Relaxed structures from a DFT study of Cl at the coincidence interface of Mo(110) with O-terminated α-quartz SiO2(0001)

They can include metastable forms and reference structures, such as a clean host or a free molecule. Learned potentials proposed many of the starting structures, and made any amorphous part.

A periodic cell (ClMo101O72Si30), relaxed in r2SCAN with the first 35 atoms held:
204
Lattice="-5.4572 7.7176 0 -11.8239 -5.1451 0 0.0711 -0.8247 23.7967" pbc="T T T"
Mo -11.497 -1.322 0.016
Mo -6.066 6.372 0.036
Mo -10.755 -3.882 0.142
Mo -14.227 -1.244 0.085
Mo -3.311 -1.147 0.101
Mo -9.755 1.146 0.109
Mo -10.728 4.047 0.104
Mo -8.928 -1.288 0.152
Mo -15.163 1.236 0.177
Mo -4.249 1.394 0.173
Mo -5.194 3.97 0.153
Si -12.531 -2.792 21.05
Si -7.523 -2.19 21.165
Si -2.848 -1.933 21.163
Si -14.877 1.474 21.179
Si -10.098 1.715 21.177
Si -5.642 1.717 21.191
O -11.284 -2.181 21.86
O -13.486 1.748 22.001
O -7.02 1.66 22.048
O -8.462 -3.113 22.134
O -4.182 -2.129 22.053
O -1.855 1.932 22.136
O -6.837 -1.115 22.19
O -10.925 0.724 22.181
O -9.459 2.805 22.216
O -1.784 -1.354 22.317
O -4.506 1.902 22.337
O -16.039 1.476 22.351
Mo -13.236 3.101 23.634
Mo -7.103 0.399 23.694
Mo -1.542 0.508 23.728
Mo -12.432 0.595 23.664
Mo -7.851 2.904 23.659
Mo -5.852 -2.061 23.792
Mo -11.6 2.614 2.137
Mo -11.597 -5.11 2.21
Mo -9.742 -2.571 2.223
Mo -7.034 -2.516 2.244
Mo -13.337 0.008 2.229
Mo -10.683 0.039 2.238
Mo -7.902 -0.01 2.246
Mo -5.213 0.034 2.207
Mo -14.263 2.581 2.197
Mo -8.807 2.587 2.151
Mo -6.132 2.612 2.204
Mo -3.351 2.588 2.228
Mo -9.726 5.154 2.214
Mo -7.029 5.176 2.211
Mo -12.484 -2.551 2.252
Mo -2.441 0.022 2.287
Mo -4.267 5.17 2.264
Mo -8.864 -1.254 4.449
Mo -6.103 -1.282 4.445
Mo -12.479 1.307 4.45
Mo -9.77 1.312 4.425
Mo -7.031 1.307 4.446
Mo -13.386 3.875 4.437
Mo -10.648 3.87 4.426
Mo -7.94 3.874 4.445
Mo -10.661 -3.849 4.465
Mo -14.3 -1.266 4.481
Mo -11.576 -1.289 4.473
Mo -3.389 -1.266 4.463
Mo -15.215 1.307 4.46
Mo -4.3 1.302 4.474
Mo -1.572 1.299 4.473
Mo -5.21 3.865 4.468
Mo -6.111 6.431 4.483
Mo -7.049 -2.566 6.639
Mo -7.954 0.004 6.646
Mo -11.594 -5.129 6.692
Mo -12.498 -2.566 6.698
Mo -9.775 -2.572 6.681
Mo -13.411 -0.009 6.675
Mo -10.691 0.012 6.678
Mo -5.21 0.015 6.675
Mo -2.479 0.005 6.711
Mo -14.328 2.576 6.673
Mo -11.602 2.586 6.658
Mo -8.865 2.589 6.663
Mo -6.138 2.589 6.68
Mo -3.398 2.577 6.706
Mo -9.761 5.147 6.686
Mo -4.304 5.139 6.704
Mo -7.039 5.151 6.701
Mo -6.146 -1.297 8.85
Mo -10.683 -3.84 8.922
Mo -14.33 -1.303 8.948
Mo -8.914 -1.257 8.865
Mo -15.241 1.294 8.885
Mo -12.508 1.289 8.86
Mo -9.792 1.271 8.866
Mo -7.082 1.318 8.859
Mo -4.301 1.266 8.908
Mo -13.434 3.855 8.9
Mo -10.695 3.866 8.896
Mo -6.124 6.417 8.897
Mo -11.616 -1.287 9.011
Mo -3.393 -1.299 8.959
Mo -1.574 1.279 9.017
Mo -7.98 3.862 8.99
Mo -5.238 3.877 8.953
Mo -7.915 -0.003 10.934
Mo -5.329 0.014 10.928
Mo -11.615 2.459 10.946
Mo -11.553 -5.17 11.036
Mo -7.169 -2.473 11.009
Mo -13.479 0.075 11.026
Mo -6.057 2.444 11.131
Mo -9.022 2.47 11.101
Mo -14.282 2.57 11.125
Mo -9.932 5.118 11.141
Mo -4.347 5.148 11.149
Mo -9.639 -2.48 11.194
Mo -10.882 -0.068 11.237
Mo -2.284 0.007 11.169
Mo -3.568 2.501 11.185
Mo -7.027 5.225 11.155
O -10.21 -4.099 12.49
O -14.72 -1.005 12.494
O -4.363 -0.824 12.523
O -8.772 0.868 12.63
O -6.091 -2.88 12.732
O -12.812 2.583 12.736
O -12.425 -0.127 12.79
O -3.001 1.277 12.785
O -5.645 5.084 12.82
O -10.096 -1.327 12.871
O -0.62 0.12 12.869
Cl -8.692 4.169 12.872
O -6.501 2.624 13.043
Si -13.583 -0.808 13.705
Si -9.238 -0.236 13.742
Si -3.697 0.106 13.691
Si -12.09 3.653 13.72
Si -11.142 -4.692 13.765
Si -6.023 3.92 13.892
O -13.074 -2.188 14.322
O -15.703 1.804 14.299
O -7.974 -0.879 14.518
O -2.605 -0.765 14.493
O -10.878 2.975 14.566
O -7.694 -3.467 14.789
O -10.204 0.441 14.836
O -4.772 0.633 14.757
O -4.818 3.282 14.772
O -14.118 -0.01 14.991
O -7.042 4.549 14.996
O -11.46 -3.904 15.138
Si -7.758 -2.068 15.601
Si -15.147 1.064 15.614
Si -10.511 1.809 15.629
Si -5.215 1.933 15.594
Si -7.875 5.791 15.594
Si -12.475 -2.773 15.695
O -6.771 1.778 15.977
O -9.325 5.323 16.114
O -6.403 -1.846 16.436
O -4.566 5.568 16.422
O -9.248 2.211 16.546
O -9.013 -2.119 16.592
O -11.622 -1.74 16.6
O -11.761 1.535 16.585
O -1.851 1.824 16.631
O -14.329 1.988 16.657
O -7.048 6.389 16.84
O -4.456 2.089 16.985
Si -5 -2.023 17.201
Si -7.806 1.927 17.206
Si -10.296 -1.864 17.522
Si -5.617 6.117 17.525
Si -12.994 1.842 17.557
Si -3.022 2.291 17.653
O -4.649 -0.629 17.943
O -11.43 -5.359 18.08
O -14.691 -1.316 18.097
O -7.771 0.57 18.105
O -7.448 3.171 18.173
O -12.762 3.234 18.349
O -10.493 4.499 18.293
O -10.104 -0.505 18.377
O -10.401 -3.066 18.576
O -13.092 0.645 18.631
O -5.788 5.101 18.759
O -3.111 1.35 18.954
Si -8.753 -0.131 19.195
Si -10.9 -4.419 19.256
Si -13.903 -0.572 19.293
Si -4.055 0.076 19.267
Si -11.502 3.686 19.26
Si -6.673 3.911 19.378
O -8.186 -1.481 19.871
O -10.875 2.365 19.925
O -12.962 -1.669 19.977
O -3.008 -0.906 19.97
O -15.145 2.622 20.082
O -5.647 2.95 20.156
O -12.122 -4.143 20.267
O -5.278 0.425 20.277
O -14.885 0.04 20.427
O -8.962 0.866 20.426
O -6.394 -3.115 20.517
O -7.729 4.435 20.487

A periodic cell (ClMo101O72Si30), relaxed in r2SCAN with the first 35 atoms held:
204
Lattice="-5.4572 7.7176 0 -11.8239 -5.1451 0 0.0711 -0.8247 23.7967" pbc="T T T"
Mo -11.497 -1.322 0.016
Mo -6.066 6.372 0.036
Mo -10.755 -3.882 0.142
Mo -14.227 -1.244 0.085
Mo -3.311 -1.147 0.101
Mo -9.755 1.146 0.109
Mo -10.728 4.047 0.104
Mo -8.928 -1.288 0.152
Mo -15.163 1.236 0.177
Mo -4.249 1.394 0.173
Mo -5.194 3.97 0.153
Si -12.531 -2.792 21.05
Si -7.523 -2.19 21.165
Si -2.848 -1.933 21.163
Si -14.877 1.474 21.179
Si -10.098 1.715 21.177
Si -5.642 1.717 21.191
O -11.284 -2.181 21.86
O -13.486 1.748 22.001
O -7.02 1.66 22.048
O -8.462 -3.113 22.134
O -4.182 -2.129 22.053
O -1.855 1.932 22.136
O -6.837 -1.115 22.19
O -10.925 0.724 22.181
O -9.459 2.805 22.216
O -1.784 -1.354 22.317
O -4.506 1.902 22.337
O -16.039 1.476 22.351
Mo -13.236 3.101 23.634
Mo -7.103 0.399 23.694
Mo -1.542 0.508 23.728
Mo -12.432 0.595 23.664
Mo -7.851 2.904 23.659
Mo -5.852 -2.061 23.792
Mo -11.584 2.614 2.143
Mo -11.58 -5.109 2.209
Mo -9.722 -2.57 2.225
Mo -7.018 -2.516 2.25
Mo -13.321 0.01 2.229
Mo -10.665 0.04 2.245
Mo -7.889 -0.01 2.249
Mo -5.202 0.033 2.209
Mo -14.247 2.583 2.198
Mo -8.794 2.587 2.158
Mo -6.12 2.613 2.204
Mo -3.338 2.59 2.226
Mo -9.714 5.153 2.217
Mo -7.018 5.178 2.209
Mo -12.469 -2.547 2.251
Mo -2.428 0.024 2.282
Mo -4.253 5.171 2.262
Mo -9.739 1.309 4.438
Mo -10.622 3.868 4.437
Mo -10.629 -3.846 4.465
Mo -14.27 -1.263 4.474
Mo -11.543 -1.288 4.479
Mo -8.829 -1.254 4.463
Mo -6.081 -1.283 4.453
Mo -3.368 -1.266 4.462
Mo -15.182 1.306 4.459
Mo -12.446 1.309 4.459
Mo -7.007 1.301 4.453
Mo -4.275 1.301 4.471
Mo -1.543 1.305 4.465
Mo -13.354 3.874 4.453
Mo -7.916 3.871 4.45
Mo -5.187 3.865 4.461
Mo -6.089 6.435 4.473
Mo -11.543 -5.126 6.675
Mo -12.456 -2.559 6.69
Mo -9.725 -2.559 6.696
Mo -6.993 -2.564 6.673
Mo -13.364 0.001 6.676
Mo -10.64 0.011 6.689
Mo -7.907 0.003 6.678
Mo -5.173 0.018 6.686
Mo -2.439 0.015 6.701
Mo -14.276 2.588 6.676
Mo -11.546 2.582 6.689
Mo -8.824 2.586 6.682
Mo -6.098 2.59 6.675
Mo -3.368 2.589 6.688
Mo -9.723 5.149 6.688
Mo -7.001 5.159 6.686
Mo -4.264 5.159 6.684
Mo -10.604 -3.858 8.883
Mo -14.327 -1.278 8.905
Mo -8.839 -1.256 8.925
Mo -6.061 -1.313 8.913
Mo -3.347 -1.295 8.945
Mo -15.181 1.302 8.902
Mo -12.469 1.303 8.871
Mo -9.732 1.27 8.931
Mo -7.014 1.315 8.897
Mo -4.23 1.262 8.894
Mo -13.371 3.863 8.938
Mo -5.192 3.895 8.928
Mo -6.09 6.443 8.88
Mo -11.59 -1.294 8.982
Mo -1.539 1.282 8.95
Mo -10.623 3.857 8.954
Mo -7.943 3.875 8.95
Mo -11.513 -5.117 11.012
Mo -7.769 0.018 11.015
Mo -5.21 0.026 10.96
Mo -11.515 2.469 10.982
Mo -5.973 2.516 10.993
Mo -6.969 5.281 11.039
Mo -7.043 -2.434 11.109
Mo -13.445 0.114 11.087
Mo -4.285 5.216 11.146
Mo -9.526 -2.476 11.186
Mo -10.796 0.026 11.172
Mo -2.281 0.038 11.16
Mo -8.919 2.515 11.215
Mo -3.55 2.548 11.209
Mo -14.222 2.619 11.157
Mo -9.8 5.003 11.263
Cl -12.162 -2.158 11.432
O -7.25 3.385 12.425
O -10.148 -4.106 12.53
O -14.757 -0.944 12.528
O -4.073 -0.83 12.492
O -12.71 2.848 12.671
O -9.919 -1.101 12.798
O -0.612 0.164 12.843
O -8.426 1.012 12.771
O -2.964 1.383 12.831
O -5.676 5.275 12.796
O -5.849 -2.731 12.859
O -12.589 0.229 13.003
Si -6.429 4.136 13.649
Si -3.676 0.212 13.701
Si -11.141 -4.672 13.764
Si -13.656 -0.689 13.778
Si -9.068 -0.107 13.768
Si -11.927 3.772 13.755
O -13.02 -2.063 14.298
O -15.712 1.833 14.34
O -5.383 3.153 14.357
O -7.889 -0.875 14.562
O -4.942 0.64 14.605
O -10.75 2.999 14.556
O -2.635 -0.506 14.696
O -7.558 -3.445 14.842
O -7.463 4.67 14.751
O -10.068 0.497 14.875
O -11.503 -3.868 15.12
O -14.35 -0.143 15.123
Si -5.438 1.94 15.421
Si -7.799 -2.067 15.647
Si -8.084 5.885 15.606
Si -12.518 -2.729 15.665
Si -15.279 1.046 15.671
Si -10.514 1.829 15.65
O -4.11 -2.281 16.03
O -6.931 1.722 15.967
O -11.873 1.533 16.448
O -4.771 5.581 16.383
O -9.156 -2.173 16.481
O -1.935 1.861 16.543
O -6.593 -1.814 16.672
O -11.711 -1.734 16.653
O -14.442 1.923 16.744
O -9.365 2.234 16.713
O -4.505 2.311 16.668
O -7.238 6.214 16.933
Si -5.117 -2 17.255
Si -7.88 1.923 17.258
Si -10.353 -1.892 17.512
Si -13.031 1.8 17.532
Si -3.138 2.36 17.508
Si -5.755 6.109 17.551
O -4.705 -0.619 17.968
O -11.583 -5.337 18.054
O -14.761 -1.288 18.075
O -7.791 0.574 18.15
O -7.416 3.177 18.162
O -12.75 3.187 18.322
O -10.493 4.497 18.312
O -10.108 -0.54 18.368
O -10.417 -3.105 18.558
O -13.06 0.594 18.603
O -3.273 1.394 18.79
O -5.795 5.124 18.818
Si -10.95 -4.449 19.233
Si -8.777 -0.158 19.21
Si -13.917 -0.596 19.271
Si -4.08 0.087 19.265
Si -11.512 3.663 19.254
Si -6.679 3.912 19.391
O -12.987 -1.714 19.941
O -8.196 -1.504 19.869
O -10.866 2.352 19.917
O -3.001 -0.851 19.993
O -15.186 2.569 20.032
O -5.653 2.953 20.163
O -12.13 -4.157 20.287
O -5.288 0.419 20.294
O -14.856 0.032 20.435
O -8.978 0.833 20.446
O -6.416 -3.14 20.511
O -7.763 4.433 20.472

A slab (ClMo101O72Si30, net moment 3.5 μB), relaxed in r2SCAN with the first 35 atoms held:
204
Lattice="-5.4572 7.7176 0 -11.8239 -5.1451 0 0 0 35.64" pbc="T T F"
Si -12.531 -2.792 15.338
Si -7.523 -2.19 15.453
Si -14.877 1.474 15.468
Si -10.098 1.715 15.466
Si -5.642 1.717 15.479
Si -8.305 5.784 15.452
O -11.284 -2.181 16.149
O -13.486 1.748 16.289
O -7.02 1.66 16.337
O -9.639 5.588 16.342
O -8.462 -3.113 16.423
O -1.855 1.932 16.425
O -6.837 -1.115 16.478
O -10.925 0.724 16.47
O -9.459 2.805 16.505
O -16.039 1.476 16.639
O -4.506 1.902 16.625
O -7.241 6.363 16.605
Mo -7.851 2.904 17.947
Mo -13.236 3.101 17.922
Mo -7.103 0.399 17.982
Mo -1.542 0.508 18.017
Mo -12.432 0.595 17.952
Mo -11.426 -2.147 18.101
Mo -5.852 -2.061 18.081
Mo -5.995 5.548 18.121
Mo -8.857 -2.112 18.238
Mo -9.684 0.322 18.194
Mo -16.141 3.01 18.227
Mo -5.123 3.145 18.238
Mo -2.332 3.076 18.17
Mo -10.656 3.222 18.189
Mo -8.697 5.745 18.187
Mo -15.092 0.411 18.263
Mo -4.177 0.569 18.258
O -3.885 0.287 6.491
O -6.859 4.261 6.543
O -13.825 -0.552 6.608
O -9.392 -0.782 6.691
O -11.233 -4.002 6.814
O -12.017 2.921 6.923
O -3.334 3.764 7.004
O -8.002 1.275 7.316
O -9.922 -3.287 7.416
O -9.957 5.66 7.542
O -5.91 -2.204 7.771
Si -3.974 -0.498 7.882
Si -8.97 0.088 7.991
O -8.26 2.532 7.99
Si -6.903 3.516 7.964
Si -13.982 -1.16 8.093
Si -11.823 3.932 8.133
Si -10.669 -4.452 8.261
O -5.564 2.692 8.345
O -15.461 1.845 8.548
O -2.563 -0.824 8.641
O -13.083 -2.358 8.65
O -10.204 0.739 8.815
O -4.871 0.252 9.015
O -13.184 4.334 8.969
O -8.111 -0.75 9.073
O -10.795 3.3 9.225
O -7.203 4.451 9.262
O -14.233 -0.261 9.404
O -11.474 -4.1 9.623
Si -5.307 1.691 9.577
Si -7.911 5.781 9.809
Si -7.825 -2.08 9.921
Si -15.125 0.991 9.876
Si -10.45 1.889 9.912
Si -12.439 -2.867 10.034
O -9.356 5.406 10.409
O -6.641 1.543 10.454
O -4.192 2.334 10.564
O -4.632 5.591 10.606
O -6.486 -1.938 10.8
O -11.576 -1.733 10.808
O -11.697 1.45 10.847
O -14.293 1.87 10.945
O -9.184 2.038 10.906
O -9.027 -2.302 10.969
O -1.722 1.794 11.102
O -7.072 6.387 11.055
Si -5.056 -2.097 11.48
Si -7.754 1.779 11.565
Si -3.105 2.328 11.738
Si -5.654 6.102 11.741
Si -10.323 -1.904 11.811
Si -12.938 1.744 11.807
O -4.792 -0.74 12.314
O -16.898 2.284 12.415
O -2.978 3.819 12.37
O -7.729 0.449 12.498
O -7.441 3.041 12.531
O -10.474 4.39 12.548
O -12.763 3.137 12.631
O -10.126 -0.535 12.661
O -10.541 -3.06 12.905
O -13.062 0.55 12.896
O -3.478 1.389 12.996
O -5.821 5.046 12.953
Si -13.953 -0.615 13.542
Si -8.799 -0.183 13.512
Si -4.158 0.046 13.539
Si -11.521 3.65 13.52
Si -10.945 -4.451 13.559
Si -6.673 3.887 13.647
O -8.305 -1.534 14.227
O -13.037 -1.719 14.263
O -3.034 -0.809 14.323
O -10.913 2.357 14.258
O -15.162 2.643 14.402
O -5.639 2.991 14.503
O -12.146 -4.182 14.612
O -5.335 0.403 14.608
O -14.885 0.047 14.709
O -8.981 0.842 14.735
O -7.734 4.464 14.744
O -11.862 4.625 14.754
Mo -11.516 1.796 20.225
Mo -8.724 1.765 20.243
Mo -12.399 -3.367 20.34
Mo -9.656 -3.392 20.313
Mo -13.25 -0.812 20.318
Mo -10.596 -0.781 20.33
Mo -7.819 -0.831 20.331
Mo -5.131 -0.786 20.29
Mo -14.177 1.76 20.283
Mo -6.049 1.796 20.289
Mo -3.265 1.769 20.311
Mo -9.641 4.335 20.301
Mo -12.405 4.38 20.335
Mo -6.946 4.356 20.297
Mo -5.144 6.933 20.296
Mo -2.355 -0.797 20.373
Mo -4.182 4.353 20.35
Mo -8.761 -2.071 22.543
Mo -6.012 -2.097 22.531
Mo -15.114 0.491 22.546
Mo -12.377 0.493 22.547
Mo -9.672 0.5 22.513
Mo -6.932 0.483 22.536
Mo -13.288 3.057 22.535
Mo -10.552 3.056 22.519
Mo -7.84 3.057 22.533
Mo -8.754 5.638 22.541
Mo -11.472 -2.101 22.568
Mo -4.206 0.488 22.556
Mo -1.473 0.487 22.559
Mo -5.109 3.048 22.551
Mo -16.02 3.054 22.554
Mo -2.375 3.068 22.565
Mo -6.014 5.62 22.568
Mo -12.388 4.345 24.748
Mo -12.385 -3.369 24.797
Mo -9.655 -3.381 24.784
Mo -13.3 -0.801 24.778
Mo -10.562 -0.805 24.782
Mo -7.842 -0.796 24.751
Mo -5.104 -0.794 24.771
Mo -2.372 -0.794 24.79
Mo -14.209 1.773 24.773
Mo -11.478 1.766 24.761
Mo -8.746 1.775 24.754
Mo -6.021 1.783 24.758
Mo -3.289 1.774 24.79
Mo -9.657 4.344 24.76
Mo -4.19 4.342 24.8
Mo -6.927 4.353 24.766
Mo -5.1 6.922 24.789
Mo -11.498 -2.08 27.035
Mo -8.744 -2.095 27.016
Mo -6.03 -2.088 26.994
Mo -15.099 0.477 27.022
Mo -12.374 0.506 26.976
Mo -9.664 0.48 27.008
Mo -6.928 0.491 27
Mo -4.209 0.476 26.984
Mo -1.471 0.493 27.043
Mo -13.294 3.05 26.996
Mo -16.047 3.078 27.038
Mo -10.565 3.079 27
Mo -7.833 3.052 27.005
Mo -5.096 3.065 27.026
Mo -8.735 5.638 27.016
Mo -6.005 5.626 27.017
Mo -2.355 3.046 27.062
Mo -9.587 -3.331 29.093
Mo -10.565 -0.764 29.088
Mo -7.794 -0.766 29.126
Mo -5.154 -0.827 29.119
Mo -2.415 -0.81 29.091
Mo -14.158 1.767 29.123
Mo -11.48 1.808 29.115
Mo -8.758 1.774 29.127
Mo -6.008 1.763 29.122
Mo -12.399 4.345 29.133
Mo -6.927 4.292 29.145
Mo -9.658 4.353 29.127
Mo -5.081 6.828 29.116
Mo -13.248 -0.694 29.178
Mo -3.351 1.675 29.166
Mo -4.269 4.411 29.195
Cl -2.784 3.34 31.004

A slab (ClMo101O72Si30, net moment 3.5 μB), relaxed in r2SCAN with the first 35 atoms held:
204
Lattice="-5.4572 7.7176 0 -11.8239 -5.1451 0 0 0 35.64" pbc="T T F"
Si -12.531 -2.792 15.338
Si -7.523 -2.19 15.453
Si -14.877 1.474 15.468
Si -10.098 1.715 15.466
Si -5.642 1.717 15.479
Si -8.305 5.784 15.452
O -11.284 -2.181 16.149
O -13.486 1.748 16.289
O -7.02 1.66 16.337
O -9.639 5.588 16.342
O -8.462 -3.113 16.423
O -1.855 1.932 16.425
O -6.837 -1.115 16.478
O -10.925 0.724 16.47
O -9.459 2.805 16.505
O -16.039 1.476 16.639
O -4.506 1.902 16.625
O -7.241 6.363 16.605
Mo -7.851 2.904 17.947
Mo -13.236 3.101 17.922
Mo -7.103 0.399 17.982
Mo -1.542 0.508 18.017
Mo -12.432 0.595 17.952
Mo -11.426 -2.147 18.101
Mo -5.852 -2.061 18.081
Mo -5.995 5.548 18.121
Mo -8.857 -2.112 18.238
Mo -9.684 0.322 18.194
Mo -16.141 3.01 18.227
Mo -5.123 3.145 18.238
Mo -2.332 3.076 18.17
Mo -10.656 3.222 18.189
Mo -8.697 5.745 18.187
Mo -15.092 0.411 18.263
Mo -4.177 0.569 18.258
O -3.87 0.289 6.491
O -6.86 4.267 6.547
O -13.827 -0.555 6.607
O -9.393 -0.78 6.691
O -11.228 -3.995 6.815
O -12.009 2.931 6.919
O -3.335 3.759 7.003
O -8.003 1.276 7.316
O -9.916 -3.283 7.42
O -9.954 5.666 7.538
O -5.905 -2.197 7.776
Si -3.968 -0.494 7.884
Si -8.97 0.09 7.991
O -8.262 2.533 7.992
Si -6.906 3.519 7.966
Si -13.985 -1.16 8.093
Si -11.819 3.938 8.133
Si -10.666 -4.447 8.263
O -5.566 2.695 8.346
O -15.459 1.849 8.549
O -2.559 -0.821 8.647
O -13.084 -2.357 8.651
O -10.204 0.739 8.817
O -4.868 0.256 9.013
O -13.18 4.337 8.968
O -8.11 -0.748 9.072
O -10.794 3.301 9.225
O -7.208 4.45 9.266
O -14.237 -0.261 9.403
O -11.473 -4.097 9.623
Si -5.307 1.693 9.577
Si -7.913 5.781 9.813
Si -7.826 -2.079 9.921
Si -15.126 0.992 9.876
Si -10.449 1.89 9.912
Si -12.441 -2.866 10.036
O -9.361 5.409 10.407
O -6.641 1.542 10.454
O -4.194 2.336 10.566
O -4.635 5.595 10.604
O -6.491 -1.936 10.806
O -11.581 -1.732 10.812
O -11.696 1.451 10.847
O -14.293 1.869 10.946
O -9.184 2.039 10.907
O -9.032 -2.302 10.963
O -1.724 1.792 11.102
O -7.076 6.383 11.063
Si -5.058 -2.094 11.482
Si -7.753 1.781 11.565
Si -3.105 2.329 11.739
Si -5.654 6.103 11.743
Si -10.324 -1.903 11.811
Si -12.938 1.744 11.808
O -4.792 -0.738 12.314
O -16.899 2.287 12.414
O -2.977 3.82 12.37
O -7.728 0.453 12.5
O -7.438 3.046 12.527
O -10.474 4.392 12.549
O -12.763 3.137 12.631
O -10.124 -0.534 12.661
O -10.54 -3.059 12.906
O -13.06 0.551 12.897
O -3.478 1.391 12.998
O -5.816 5.048 12.957
Si -13.952 -0.614 13.542
Si -8.798 -0.183 13.512
Si -4.158 0.047 13.54
Si -11.52 3.651 13.521
Si -10.945 -4.45 13.56
Si -6.672 3.889 13.647
O -8.302 -1.535 14.225
O -13.036 -1.719 14.263
O -3.034 -0.808 14.324
O -10.91 2.356 14.256
O -15.162 2.642 14.402
O -5.639 2.99 14.502
O -12.146 -4.182 14.613
O -5.335 0.402 14.609
O -14.884 0.047 14.709
O -8.982 0.84 14.737
O -7.733 4.464 14.743
O -11.863 4.623 14.757
Mo -11.514 1.797 20.228
Mo -8.726 1.764 20.244
Mo -12.397 -3.366 20.339
Mo -9.655 -3.39 20.313
Mo -13.25 -0.81 20.319
Mo -10.595 -0.781 20.331
Mo -7.818 -0.83 20.333
Mo -5.132 -0.786 20.29
Mo -14.177 1.759 20.283
Mo -6.05 1.795 20.289
Mo -3.264 1.77 20.311
Mo -9.64 4.336 20.302
Mo -12.408 4.379 20.336
Mo -6.946 4.355 20.294
Mo -4.183 4.353 20.349
Mo -5.144 6.934 20.295
Mo -2.354 -0.796 20.37
Mo -8.76 -2.069 22.547
Mo -6.01 -2.096 22.535
Mo -15.111 0.492 22.545
Mo -12.378 0.491 22.548
Mo -9.671 0.497 22.516
Mo -6.935 0.483 22.535
Mo -5.109 3.048 22.546
Mo -13.288 3.06 22.537
Mo -10.556 3.051 22.52
Mo -7.842 3.055 22.536
Mo -8.756 5.635 22.539
Mo -11.47 -2.1 22.569
Mo -4.205 0.488 22.554
Mo -1.473 0.488 22.555
Mo -16.017 3.054 22.556
Mo -2.375 3.068 22.563
Mo -6.015 5.621 22.564
Mo -12.38 -3.364 24.793
Mo -9.652 -3.377 24.786
Mo -13.298 -0.797 24.776
Mo -10.566 -0.801 24.79
Mo -7.839 -0.793 24.758
Mo -5.109 -0.793 24.764
Mo -2.376 -0.791 24.788
Mo -14.206 1.773 24.781
Mo -11.473 1.772 24.765
Mo -8.745 1.775 24.758
Mo -6.016 1.78 24.765
Mo -3.293 1.777 24.783
Mo -12.387 4.344 24.751
Mo -9.652 4.349 24.766
Mo -6.92 4.35 24.755
Mo -4.193 4.346 24.791
Mo -5.1 6.922 24.78
Mo -11.489 -2.083 27.034
Mo -8.74 -2.095 27.015
Mo -6.021 -2.077 26.997
Mo -15.12 0.495 27.005
Mo -12.395 0.492 27.013
Mo -9.664 0.481 27.022
Mo -6.915 0.495 27.01
Mo -4.192 0.494 27.022
Mo -1.482 0.466 26.999
Mo -7.825 3.047 27.009
Mo -16.052 3.077 27.048
Mo -13.29 3.056 27.007
Mo -10.573 3.066 27.007
Mo -5.098 3.073 27.011
Mo -8.755 5.607 26.972
Mo -6.023 5.637 27.021
Mo -2.359 3.044 27.053
Mo -9.579 -3.329 29.101
Mo -10.537 -0.757 29.087
Mo -7.8 -0.751 29.124
Mo -5.125 -0.82 29.12
Mo -2.41 -0.835 29.121
Mo -13.32 -0.683 29.12
Mo -14.177 1.769 29.138
Mo -11.461 1.823 29.137
Mo -8.741 1.782 29.136
Mo -5.967 1.775 29.139
Mo -3.289 1.78 29.141
Mo -6.916 4.322 29.128
Mo -12.393 4.354 29.137
Mo -9.637 4.366 29.107
Mo -4.222 4.386 29.139
Mo -5.094 6.906 29.142
Cl -1.318 0.714 30.671
